Relaxed structures from a DFT study of these cases:
- the step along [3-31] on the (110) surface of MoSi2; C11b structure, unreconstructed, one layer high, from the vicinal (5 4 -3) surface with terraces 10.2 Å wide
- the (5 4 -3) surface of MoSi2; C11b structure, unreconstructed, vicinal to (110)

They can include metastable forms, forms that only their symmetry keeps from distorting, and reference structures, such as a clean host or a free molecule. Many lattices were held, and may come from another functional.

A slab (36 Mo and 72 Si atoms), relaxed in PBEsol:
108
Lattice="7.8178 0 0 1.9479 10.4069 0 0 0 29.1" pbc="T T F"
Si 4.459 3.143 5.992
Mo 1.936 3.093 6.098
Si 7.201 3.089 6.14
Si 3.271 5.232 6.515
Mo 5.893 5.237 6.57
Si 8.477 5.264 6.56
Si 7.169 7.442 6.996
Si 4.565 7.495 6.988
Mo 1.959 7.429 7.062
Si 3.255 9.635 7.447
Si 8.457 9.669 7.47
Mo 5.858 9.651 7.558
Si 2.604 1.443 7.789
Si 5.219 1.432 7.816
Mo 7.797 1.482 7.966
Si 1.33 3.659 8.439
Mo 3.928 3.687 8.464
Si 6.5 3.678 8.452
Si 2.606 5.885 8.925
Si 5.223 5.864 8.917
Mo 7.82 5.872 8.969
Mo 3.906 8.07 9.427
Si 6.506 8.092 9.412
Si 9.125 8.063 9.396
Si 2.596 10.289 9.89
Si 5.215 10.281 9.867
Mo 7.819 10.269 9.915
Mo 1.954 2.069 10.383
Si 4.557 2.077 10.353
Si 7.168 2.061 10.361
Si 3.264 4.268 10.879
Mo 5.866 4.281 10.903
Si 8.465 4.282 10.893
Mo 1.953 6.487 11.383
Si 4.553 6.491 11.376
Si 7.167 6.481 11.379
Si 3.258 8.684 11.857
Mo 5.853 8.691 11.865
Si 8.459 8.704 11.852
Si 2.603 0.495 12.342
Si 5.218 0.478 12.341
Mo 7.821 0.488 12.352
Si 1.309 2.675 12.824
Mo 3.909 2.688 12.832
Si 6.51 2.697 12.832
Si 2.598 4.905 13.327
Si 5.215 4.885 13.325
Mo 7.817 4.896 13.33
Mo 3.904 7.101 13.821
Si 6.504 7.113 13.823
Si 9.121 7.095 13.815
Si 2.594 9.316 14.309
Si 5.211 9.298 14.302
Mo 7.81 9.304 14.305
Mo 1.956 1.103 14.795
Si 4.555 1.109 14.798
Si 7.172 1.091 14.791
Si 0.645 3.312 15.285
Si 3.262 3.294 15.277
Mo 5.861 3.305 15.279
Mo 1.948 5.511 15.77
Si 4.551 5.522 15.775
Si 7.167 5.502 15.773
Si 3.255 7.71 16.268
Mo 5.857 7.719 16.268
Si 8.457 7.732 16.276
Mo 1.945 9.919 16.748
Si 4.548 9.929 16.759
Si 7.163 9.911 16.758
Si 1.306 1.703 17.248
Mo 3.913 1.716 17.235
Si 6.508 1.723 17.243
Si 2.598 3.926 17.721
Si 5.212 3.915 17.724
Mo 7.813 3.92 17.717
Si 1.3 6.125 18.207
Mo 3.9 6.126 18.197
Si 6.502 6.139 18.221
Si 2.598 8.346 18.739
Si 5.209 8.33 18.747
Mo 7.812 8.337 18.717
Mo 1.947 0.138 19.185
Si 4.551 0.126 19.233
Si 7.17 0.118 19.21
Si 0.641 2.344 19.704
Si 3.259 2.315 19.688
Mo 5.86 2.337 19.673
Mo 1.946 4.535 20.131
Si 4.542 4.543 20.183
Si 7.16 4.522 20.175
Si 3.266 6.729 20.648
Mo 5.838 6.72 20.636
Si 8.436 6.748 20.661
Mo 1.969 8.925 21.134
Si 4.546 8.974 21.284
Si 7.161 8.964 21.311
Mo 3.907 0.756 21.542
Si 1.309 0.738 21.63
Si 6.511 0.772 21.653
Mo 7.806 2.978 22.038
Si 5.2 2.912 22.112
Si 2.597 2.965 22.104
Si 1.289 5.143 22.54
Mo 3.872 5.169 22.53
Si 6.494 5.175 22.585
Si 2.565 7.318 22.96
Mo 7.829 7.314 23.002
Si 5.306 7.263 23.108

A slab (26 Mo and 52 Si atoms), relaxed in PBEsol:
78
Lattice="7.8178 0 0 1.9479 10.4069 0 0 0 24.2" pbc="T T F"
Si 6.413 3.757 5.991
Si 1.338 3.703 6.139
Mo 3.89 3.704 6.094
Si 5.225 5.845 6.513
Si 2.613 5.877 6.556
Mo 7.847 5.85 6.566
Si 6.52 8.106 6.988
Si 9.122 8.054 6.996
Mo 3.914 8.041 7.057
Si 5.21 10.247 7.447
Si 2.595 10.278 7.47
Mo 7.813 10.262 7.555
Si 7.172 2.045 7.822
Si 4.56 2.055 7.788
Mo 1.934 2.093 7.961
Si 3.283 4.272 8.436
Si 8.453 4.293 8.449
Mo 5.882 4.299 8.46
Si 4.558 6.498 8.925
Si 7.176 6.478 8.918
Mo 1.957 6.484 8.964
Si 3.262 8.676 9.396
Mo 5.859 8.682 9.423
Si 8.46 8.704 9.413
Si 2.603 0.493 9.892
Si 5.221 0.486 9.867
Mo 7.825 0.476 9.911
Si 1.304 2.674 10.359
Mo 3.909 2.682 10.374
Si 6.511 2.689 10.351
Si 2.602 4.897 10.887
Si 5.216 4.885 10.877
Mo 7.817 4.896 10.895
Mo 3.905 7.105 11.384
Si 6.506 7.111 11.385
Si 9.118 7.099 11.38
Si 2.596 9.315 11.855
Si 5.208 9.301 11.861
Mo 7.805 9.305 11.857
Mo 1.961 1.102 12.343
Si 4.558 1.106 12.339
Si 7.17 1.092 12.345
Si 0.648 3.308 12.82
Si 3.26 3.296 12.815
Mo 5.86 3.302 12.816
Mo 1.948 5.511 13.305
Si 4.55 5.522 13.323
Si 7.164 5.51 13.313
Si 3.255 7.718 13.849
Mo 5.857 7.725 13.826
Si 8.462 7.733 13.841
Mo 1.94 9.931 14.289
Si 4.544 9.921 14.333
Si 7.162 9.914 14.308
Si 1.305 1.703 14.787
Mo 3.906 1.725 14.777
Si 6.504 1.73 14.804
Mo 7.809 3.923 15.236
Si 2.59 3.929 15.282
Si 5.208 3.909 15.275
Mo 3.884 6.108 15.74
Si 1.313 6.114 15.751
Si 6.483 6.135 15.764
Mo 7.832 8.314 16.239
Si 2.593 8.362 16.378
Si 5.205 8.352 16.412
Mo 1.952 0.145 16.645
Si 7.171 0.129 16.73
Si 4.556 0.16 16.753
Mo 5.852 2.366 17.143
Si 3.246 2.301 17.212
Si 0.644 2.353 17.204
Si 7.152 4.53 17.644
Mo 1.919 4.557 17.634
Si 4.541 4.562 17.687
Mo 5.876 6.703 18.106
Si 8.428 6.704 18.061
Si 3.353 6.649 18.209
